Relaxed structures: P63mc ZnO(10-10) on P-3m1 CaZn2As2(10-11)

4 cells of ZnO(10-10) on 2 of CaZn2As2(10-11), with [2-423] along [2-1-1-3]; the film is strained by +0.5% and −4.3% in the plane and +2.0% along its normal. The learned potential PET-MAD placed the film on the substrate, for up to three pairs of terminations. DFT then relaxed up to 6 Å on each side of the interface, with the rest of the substrate held and the rest of the film rigid, and the same atoms of each slab alone.

The interface (28 As, 14 Ca, 64 O and 92 Zn atoms), relaxed in r2SCAN+rVV10:
198
Lattice="2.0668 7.8292 0 -8.2672 0 0 0 0 56" pbc="T T F"
Zn -4.137 2.436 6.519
Zn -0.004 2.436 6.519
As -6.205 3.704 6.638
As -2.072 3.704 6.638
Ca -4.142 5.819 6.96
Ca -0.009 5.819 6.96
As -4.142 0.099 7.084
As -0.009 0.099 7.084
Zn -6.207 1.232 7.988
Zn -2.074 1.232 7.988
Zn -6.2 4.061 9.139
Zn -2.067 4.061 9.139
As -4.136 5.314 9.869
As -0.003 5.314 9.869
Ca -6.205 7.471 10.108
Ca -2.071 7.471 10.108
As -6.203 1.788 10.391
As -2.07 1.788 10.391
Zn -4.134 3.026 11.055
Zn 0 3.026 11.055
Zn -4.134 5.731 12.348
Zn 0 5.731 12.348
As -6.2 6.963 13.056
As -2.067 6.963 13.056
Ca -6.2 1.282 13.293
Ca -2.067 1.282 13.293
As -4.134 3.43 13.53
As 0 3.43 13.53
Zn -6.2 4.662 14.239
Zn -2.067 4.662 14.239
Zn -6.2 7.367 15.531
Zn -2.067 7.367 15.531
As -6.2 0.77 16.24
As -2.067 0.77 16.24
Ca -4.134 2.919 16.477
Ca 0 2.919 16.477
As -6.2 5.067 16.714
As -2.067 5.067 16.714
Zn -4.134 6.299 17.422
Zn 0 6.299 17.422
Zn -6.2 1.175 18.715
Zn -2.067 1.175 18.715
As -4.134 2.407 19.423
As 0 2.407 19.423
Ca -6.2 4.556 19.661
Ca -2.067 4.556 19.661
As -4.134 6.704 19.898
As 0 6.704 19.898
Zn -4.134 0.107 20.606
Zn 0 0.107 20.606
Zn -4.134 2.812 21.899
Zn 0 2.812 21.899
As -6.203 4.002 22.593
As -2.079 4.08 22.594
Ca -4.133 6.234 22.796
Ca -0.006 6.178 22.848
As -4.075 0.474 23.069
As -0.045 0.539 23.119
Zn -6.149 1.623 23.686
Zn -2.117 1.813 23.785
Zn -6.167 4.692 24.922
Zn -2.169 4.599 25.065
As -4.222 6.023 25.693
As 0.057 5.53 25.96
As -5.929 2.002 26.102
Ca -0.203 0.173 26.199
As -2.105 2.407 26.3
Ca -1.891 7.638 26.391
Zn -4.465 3.883 26.708
Zn 0.299 3.137 26.809
Zn -0.567 5.08 28.429
O -1.81 6.598 28.44
O -1.132 0.454 28.522
Zn -5.849 1.237 28.522
Zn -3.038 2.892 28.577
O -7.165 2.696 28.695
O -4.368 4.386 28.655
Zn -6.198 6.87 29.083
Zn -3.346 5.895 29.382
Zn -2.842 0.038 29.48
O -4.13 1.554 29.492
O -1.518 3.668 29.505
O -4.5 7.524 29.528
Zn -0.45 1.993 29.561
Zn -6.012 3.948 29.587
O 0.982 5.459 29.625
Zn -6.975 0.074 31.445
O -0.007 1.559 31.422
Zn -4.424 2.01 31.386
Zn -1.884 4.018 31.395
O -3.115 5.551 31.351
O -0.514 7.48 31.394
O -5.672 3.531 31.464
Zn 0.683 5.923 31.512
O -5.387 0.633 32.392
Zn -1.62 1.042 32.389
O -2.829 2.597 32.363
Zn -7.301 2.97 32.374
O -0.277 4.503 32.4
Zn -4.68 4.95 32.367
O -5.922 6.496 32.369
Zn -2.124 6.901 32.364
O -1.289 0.618 34.262
Zn -5.736 1.04 34.265
O -6.972 2.576 34.262
Zn -3.153 2.997 34.265
O -4.389 4.533 34.262
Zn -0.569 4.955 34.265
O -1.805 6.49 34.262
Zn -6.253 6.912 34.265
Zn -2.896 0.06 35.231
O -4.129 1.598 35.234
Zn -0.313 2.017 35.231
O -1.545 3.555 35.234
Zn -5.996 3.974 35.231
O 1.038 5.513 35.234
Zn -3.413 5.931 35.231
O -4.646 7.47 35.234
Zn -7.028 0.061 37.121
O 0.003 1.597 37.118
Zn -4.444 2.019 37.121
O -5.681 3.554 37.118
Zn -1.861 3.976 37.121
O -3.097 5.511 37.118
Zn 0.723 5.933 37.121
O -0.514 7.469 37.118
O -5.421 0.619 38.09
Zn -1.604 1.038 38.087
O -2.837 2.577 38.09
Zn -7.288 2.996 38.087
O -0.254 4.534 38.09
Zn -4.704 4.953 38.087
O -5.937 6.491 38.09
Zn -2.121 6.91 38.087
O -1.289 0.618 39.974
Zn -5.736 1.04 39.977
O -6.972 2.576 39.974
Zn -3.153 2.997 39.977
O -4.389 4.533 39.974
Zn -0.569 4.955 39.977
O -1.805 6.49 39.974
Zn -6.253 6.912 39.977
Zn -2.896 0.06 40.943
O -4.129 1.598 40.946
Zn -0.313 2.017 40.943
O -1.545 3.555 40.946
Zn -5.996 3.974 40.943
O 1.038 5.513 40.946
Zn -3.413 5.931 40.943
O -4.646 7.47 40.946
Zn -7.028 0.061 42.833
O 0.003 1.597 42.83
Zn -4.444 2.019 42.833
O -5.681 3.554 42.83
Zn -1.861 3.976 42.833
O -3.097 5.511 42.83
Zn 0.723 5.933 42.833
O -0.514 7.469 42.83
O -5.421 0.619 43.802
Zn -1.604 1.038 43.799
O -2.837 2.577 43.802
Zn -7.288 2.996 43.799
O -0.254 4.534 43.802
Zn -4.704 4.953 43.799
O -5.937 6.491 43.802
Zn -2.121 6.91 43.799
O -1.28 0.607 45.672
Zn -5.725 1.024 45.705
O -6.964 2.565 45.672
Zn -3.142 2.981 45.705
O -4.38 4.522 45.672
Zn -0.558 4.938 45.705
O -1.797 6.479 45.672
Zn -6.242 6.895 45.705
Zn -2.901 0.065 46.595
Zn -0.318 2.023 46.595
Zn -6.001 3.98 46.595
Zn -3.418 5.937 46.595
O -4.128 1.595 46.665
O -1.544 3.552 46.665
O 1.04 5.51 46.665
O -4.644 7.467 46.665
O 0.016 1.587 48.504
O -5.667 3.544 48.504
O -3.084 5.501 48.504
O -0.5 7.459 48.504
Zn -7.026 0.063 48.63
Zn -4.442 2.021 48.63
Zn -1.859 3.978 48.63
Zn 0.725 5.935 48.63
Zn -1.706 1.182 49.189
Zn -7.389 3.14 49.189
Zn -4.806 5.097 49.189
Zn -2.222 7.054 49.189
O -5.433 0.641 49.499
O -2.85 2.599 49.499
O -0.266 4.556 49.499
O -5.95 6.513 49.499

The strained slab of P63mc ZnO(10-10) alone (64 O and 64 Zn atoms), relaxed in r2SCAN+rVV10:
128
Lattice="2.0668 7.8292 0 -8.2672 0 0 0 0 34.56" pbc="T T F"
O -1.295 0.626 6.812
O -6.978 2.581 6.813
O -4.395 4.539 6.813
O -1.812 6.496 6.813
Zn -5.836 1.164 7.124
Zn -3.253 3.122 7.124
Zn -0.67 5.08 7.124
Zn -6.354 7.036 7.124
Zn -2.886 0.046 7.684
Zn -0.303 2.004 7.684
Zn -5.987 3.96 7.684
Zn -3.403 5.917 7.684
O -4.114 1.569 7.809
O -1.531 3.526 7.808
O 1.053 5.483 7.808
O -4.631 7.441 7.809
O 0.011 1.572 9.644
O -5.672 3.529 9.645
O -3.089 5.486 9.645
O -0.505 7.443 9.645
Zn -7.03 0.043 9.718
Zn -4.447 2 9.718
Zn -1.863 3.956 9.718
Zn 0.721 5.914 9.718
O -5.406 0.584 10.64
Zn -1.587 0.998 10.607
O -2.823 2.541 10.639
Zn -7.271 2.955 10.607
O -0.239 4.498 10.639
Zn -4.687 4.912 10.607
O -5.923 6.455 10.64
Zn -2.104 6.87 10.607
O -1.282 0.591 12.51
Zn -5.729 1.013 12.513
O -6.965 2.549 12.51
Zn -3.146 2.97 12.513
O -4.382 4.506 12.51
Zn -0.562 4.928 12.513
O -1.798 6.463 12.51
Zn -6.246 6.885 12.513
Zn -2.889 0.033 13.479
O -4.122 1.571 13.482
Zn -0.306 1.99 13.479
O -1.539 3.528 13.482
Zn -5.989 3.947 13.479
O 1.045 5.486 13.482
Zn -3.406 5.904 13.479
O -4.639 7.443 13.482
Zn -7.021 0.034 15.369
O 0.01 1.57 15.366
Zn -4.438 1.992 15.369
O -5.674 3.527 15.366
Zn -1.854 3.949 15.369
O -3.09 5.484 15.366
Zn 0.729 5.906 15.369
O -0.507 7.442 15.366
O -5.414 0.592 16.338
Zn -1.598 1.011 16.335
O -2.83 2.55 16.338
Zn -7.281 2.969 16.335
O -0.247 4.507 16.338
Zn -4.698 4.926 16.335
O -5.931 6.464 16.338
Zn -2.114 6.883 16.335
O -1.282 0.591 18.222
Zn -5.729 1.013 18.225
O -6.965 2.549 18.222
Zn -3.146 2.97 18.225
O -4.382 4.506 18.222
Zn -0.562 4.928 18.225
O -1.798 6.463 18.222
Zn -6.246 6.885 18.225
Zn -2.889 0.033 19.191
O -4.122 1.571 19.194
Zn -0.306 1.99 19.191
O -1.539 3.528 19.194
Zn -5.989 3.947 19.191
O 1.045 5.486 19.194
Zn -3.406 5.904 19.191
O -4.639 7.443 19.194
Zn -7.021 0.034 21.081
O 0.01 1.57 21.078
Zn -4.438 1.992 21.081
O -5.674 3.527 21.078
Zn -1.854 3.949 21.081
O -3.09 5.484 21.078
Zn 0.729 5.906 21.081
O -0.507 7.442 21.078
O -5.414 0.592 22.05
Zn -1.598 1.011 22.047
O -2.83 2.55 22.05
Zn -7.281 2.969 22.047
O -0.247 4.507 22.05
Zn -4.698 4.926 22.047
O -5.931 6.464 22.05
Zn -2.114 6.883 22.047
O -1.274 0.581 23.92
O -6.957 2.538 23.92
O -4.374 4.495 23.92
O -1.79 6.452 23.92
Zn -5.719 0.997 23.953
Zn -3.135 2.954 23.953
Zn -0.552 4.911 23.953
Zn -6.235 6.868 23.953
Zn -2.894 0.038 24.843
Zn -0.311 1.996 24.843
Zn -5.995 3.953 24.843
Zn -3.411 5.91 24.843
O -4.121 1.568 24.913
O -1.537 3.525 24.913
O 1.046 5.482 24.913
O -4.637 7.44 24.913
O 0.023 1.56 26.752
O -5.66 3.517 26.752
O -3.077 5.474 26.752
O -0.493 7.432 26.752
Zn -7.019 0.036 26.878
Zn -4.436 1.994 26.878
Zn -1.852 3.951 26.878
Zn 0.731 5.908 26.878
Zn -1.699 1.155 27.437
Zn -7.383 3.113 27.437
Zn -4.799 5.07 27.437
Zn -2.216 7.027 27.437
O -5.426 0.614 27.747
O -2.843 2.572 27.747
O -0.259 4.529 27.747
O -5.943 6.486 27.747
